Relaxed structures: R-3c Al2O3(01-12) on C2/c ZnSiO3(100)

2 cells of Al2O3(01-12) on 1 of ZnSiO3(100), with [01-1-1] along [001]; the film is strained by +3.3% and −4.1% in the plane and +0.8% along its normal. The learned potential PET-MAD placed the film on the substrate, for up to three pairs of terminations. DFT then relaxed up to 6 Å on each side of the interface, with the rest of the substrate held and the rest of the film rigid, and the same atoms of each slab alone.

The interface (40 Al, 108 O, 16 Si and 16 Zn atoms), relaxed in r2SCAN+rVV10:
180
Lattice="5.2836 0 0 0 9.1084 0 0 0 48" pbc="T T F"
Zn 5.172 0.915 6.838
O 3.457 6.562 7.13
O 0.855 2.437 7.169
Zn 0.038 6.565 7.17
O 3.376 0.818 7.314
O 1.326 5.003 7.416
O 0.697 8.326 7.37
O 4.047 4.088 7.456
Si 0.297 3.71 7.897
Si 2.955 5.248 7.869
Si 3.31 0.793 8.894
Si 0.705 8.4 9.009
O 4.833 0.364 9.463
O 0.362 3.775 9.534
O 2.956 5.303 9.51
O 2.199 8.814 9.474
O 0.28 6.927 9.566
O 2.929 2.171 9.659
Zn 3.976 6.663 10.639
Zn 1.35 2.385 10.668
Zn 3.999 3.555 10.67
Zn 1.368 5.464 10.708
O 5.099 2.204 11.786
O 2.351 3.783 11.802
O 4.993 5.326 11.802
O 2.457 6.904 11.786
O 3.324 0.255 11.973
O 0.682 8.853 11.973
Si 4.79 0.774 12.465
Si 2.149 8.335 12.465
Si 2.346 3.781 13.433
Si 4.987 5.328 13.433
O 3.812 4.299 13.926
O 1.171 4.809 13.926
O 4.785 0.771 14.097
O 2.037 2.35 14.113
O 4.679 6.758 14.113
O 2.143 8.337 14.097
Zn 3.119 0.946 15.216
Zn 0.477 2.155 15.216
Zn 3.119 6.954 15.216
Zn 0.477 8.162 15.216
O 1.452 0.771 16.336
O 4.2 2.35 16.319
O 1.559 6.758 16.319
O 4.094 8.337 16.336
O 2.425 4.299 16.506
O 5.067 4.809 16.506
Si 3.892 3.781 16.999
Si 1.25 5.328 16.999
Si 1.447 0.774 17.967
Si 4.089 8.335 17.967
O 2.913 0.255 18.46
O 0.272 8.853 18.46
O 1.14 2.198 18.643
O 3.847 3.765 18.614
O 1.245 5.423 18.618
O 3.779 6.945 18.749
Zn 4.829 2.375 19.665
Zn 2.195 3.619 19.686
Zn 4.85 5.593 19.814
Zn 2.201 6.692 19.866
O 0.453 3.965 20.618
O 3.328 2.121 20.811
O 3.106 5.207 20.925
O 0.688 6.819 21.11
O 2.034 8.93 21.259
O 4.524 8.925 21.314
Si 3.272 0.796 21.702
Si 0.65 8.28 21.791
O 0.755 1.963 22.161
Si 0.414 3.513 22.167
Si 3.067 4.862 22.517
O 4.261 3.806 22.84
O 1.574 4.334 22.987
O 3.256 0.822 23.39
O 0.599 8.489 23.449
O 3.392 6.087 23.483
Zn 3.908 7.971 23.738
Zn 1.282 1.362 23.853
O 0.015 2.228 25.051
O 2.581 2.97 25.101
O 5.249 6.695 25.176
O 2.671 7.575 25.203
Al 3.588 1.526 25.279
Al 3.531 5.978 25.376
Al 0.935 8.138 25.368
Al 0.92 3.714 25.51
O 4.601 0.055 25.978
O 1.912 0.594 25.951
O 4.603 4.555 26.068
O 1.967 5.129 26.083
Al 0.443 1.413 26.832
Al 3.11 3.691 26.83
Al 3.121 8.275 26.849
Al 0.424 6.019 26.853
O 3.935 2.115 27.196
O 1.268 2.998 27.243
O 1.276 7.595 27.233
O 3.915 6.689 27.265
O 0.376 0.723 28.537
O 3.026 4.404 28.546
O 3.019 8.991 28.534
O 0.385 5.284 28.553
Al 3.849 1.452 28.908
Al 1.207 3.706 28.921
Al 3.839 5.993 28.925
Al 1.2 8.256 28.919
O 2.331 2.296 29.637
O 4.973 2.847 29.635
O 2.33 6.857 29.642
O 4.973 7.406 29.647
Al 0.814 1.444 30.347
Al 3.456 3.704 30.349
Al 0.814 5.998 30.347
Al 3.456 8.258 30.349
O 4.28 0.733 30.702
O 1.638 4.415 30.703
O 4.28 5.287 30.702
O 1.638 8.969 30.703
O 0.737 2.138 32.056
O 3.381 3.01 32.056
O 0.737 6.693 32.056
O 3.381 7.564 32.056
Al 4.207 1.427 32.411
Al 1.563 3.721 32.412
Al 4.207 5.981 32.411
Al 1.563 8.275 32.412
O 0.051 0.022 33.129
O 2.691 0.572 33.128
O 0.051 4.576 33.129
O 2.691 5.126 33.128
Al 1.178 1.427 33.847
Al 3.82 3.721 33.845
Al 1.178 5.981 33.847
Al 3.82 8.276 33.845
O 4.644 2.137 34.202
O 2.003 3.01 34.2
O 4.644 6.692 34.202
O 2.003 7.565 34.2
O 1.104 0.732 35.554
O 3.742 4.415 35.554
O 1.104 5.287 35.554
O 3.742 8.97 35.554
Al 4.569 1.444 35.91
Al 1.929 3.704 35.909
Al 4.569 5.998 35.91
Al 1.929 8.258 35.909
O 3.057 2.299 36.627
O 0.413 2.849 36.626
O 3.057 6.853 36.627
O 0.413 7.403 36.626
Al 1.538 1.446 37.342
Al 4.179 3.702 37.342
Al 1.538 6 37.342
Al 4.179 8.256 37.342
O 5.008 0.723 37.72
O 2.367 4.424 37.721
O 5.008 5.277 37.72
O 2.367 8.978 37.721
O 1.475 2.152 39.017
O 4.117 2.996 39.017
O 1.475 6.706 39.017
O 4.117 7.55 39.017
Al 4.917 1.404 39.449
Al 4.917 5.958 39.449
Al 2.275 3.745 39.45
Al 2.275 8.299 39.45
O 0.774 0.036 40.22
O 3.416 0.558 40.219
O 0.774 4.59 40.22
O 3.416 5.112 40.219
Al 1.834 1.561 40.765
Al 4.477 3.588 40.764
Al 1.834 6.115 40.765
Al 4.477 8.142 40.764
O 0.15 2.17 41.176
O 2.792 2.979 41.176
O 0.15 6.724 41.176
O 2.792 7.533 41.176

The strained slab of R-3c Al2O3(01-12) alone (40 Al and 60 O atoms), relaxed in r2SCAN+rVV10:
100
Lattice="5.2836 0 0 0 9.1084 0 0 0 30.24" pbc="T T F"
O 5.237 2.17 7.077
O 2.595 2.98 7.077
O 5.237 6.724 7.078
O 2.595 7.534 7.077
Al 3.55 1.56 7.486
Al 0.908 3.59 7.486
Al 3.55 6.114 7.486
Al 0.908 8.144 7.486
O 4.612 0.037 8.037
O 1.97 0.559 8.037
O 4.612 4.591 8.037
O 1.97 5.113 8.037
Al 0.465 1.407 8.8
Al 3.107 3.743 8.801
Al 0.465 5.961 8.8
Al 3.107 8.297 8.801
O 3.905 2.151 9.233
O 1.263 2.998 9.233
O 3.905 6.706 9.233
O 1.263 7.553 9.234
O 0.377 0.727 10.526
O 3.019 4.424 10.527
O 0.377 5.28 10.527
O 3.018 8.978 10.527
Al 3.845 1.447 10.91
Al 1.204 3.704 10.91
Al 3.845 6.001 10.91
Al 1.204 8.258 10.91
O 2.33 2.301 11.63
O 4.972 2.849 11.629
O 2.33 6.855 11.63
O 4.972 7.403 11.63
Al 0.814 1.445 12.335
Al 3.456 3.705 12.336
Al 0.814 6 12.335
Al 3.456 8.259 12.336
O 4.28 0.735 12.69
O 1.638 4.416 12.691
O 4.28 5.289 12.69
O 1.638 8.97 12.691
O 0.737 2.14 14.043
O 3.381 3.011 14.044
O 0.737 6.694 14.043
O 3.381 7.565 14.044
Al 4.207 1.428 14.398
Al 1.563 3.722 14.399
Al 4.207 5.982 14.398
Al 1.563 8.277 14.399
O 0.051 0.023 15.116
O 2.691 0.573 15.115
O 0.051 4.577 15.116
O 2.691 5.127 15.115
Al 1.178 1.428 15.834
Al 3.82 3.723 15.833
Al 1.178 5.982 15.834
Al 3.82 8.277 15.833
O 4.644 2.139 16.189
O 2.003 3.012 16.188
O 4.644 6.693 16.189
O 2.003 7.566 16.188
O 1.103 0.734 17.542
O 3.742 4.417 17.541
O 1.103 5.288 17.542
O 3.742 8.971 17.541
Al 4.569 1.445 17.897
Al 1.929 3.705 17.896
Al 4.569 5.999 17.897
Al 1.929 8.259 17.896
O 3.057 2.3 18.614
O 0.413 2.85 18.613
O 3.057 6.854 18.614
O 0.413 7.404 18.613
Al 1.538 1.447 19.329
Al 4.179 3.703 19.33
Al 1.538 6.001 19.329
Al 4.179 8.257 19.33
O 5.008 0.724 19.707
O 2.367 4.425 19.708
O 5.008 5.278 19.707
O 2.367 8.979 19.708
O 1.475 2.153 21.004
O 4.117 2.997 21.004
O 1.475 6.708 21.004
O 4.117 7.551 21.004
Al 4.917 1.405 21.436
Al 2.275 3.746 21.437
Al 4.917 5.96 21.436
Al 2.275 8.3 21.437
O 0.774 0.037 22.208
O 3.416 0.559 22.206
O 0.774 4.592 22.208
O 3.416 5.113 22.206
Al 1.834 1.562 22.752
Al 4.476 3.589 22.752
Al 1.834 6.117 22.752
Al 4.476 8.143 22.752
O 0.15 2.171 23.163
O 2.791 2.98 23.164
O 0.15 6.725 23.163
O 2.791 7.535 23.164
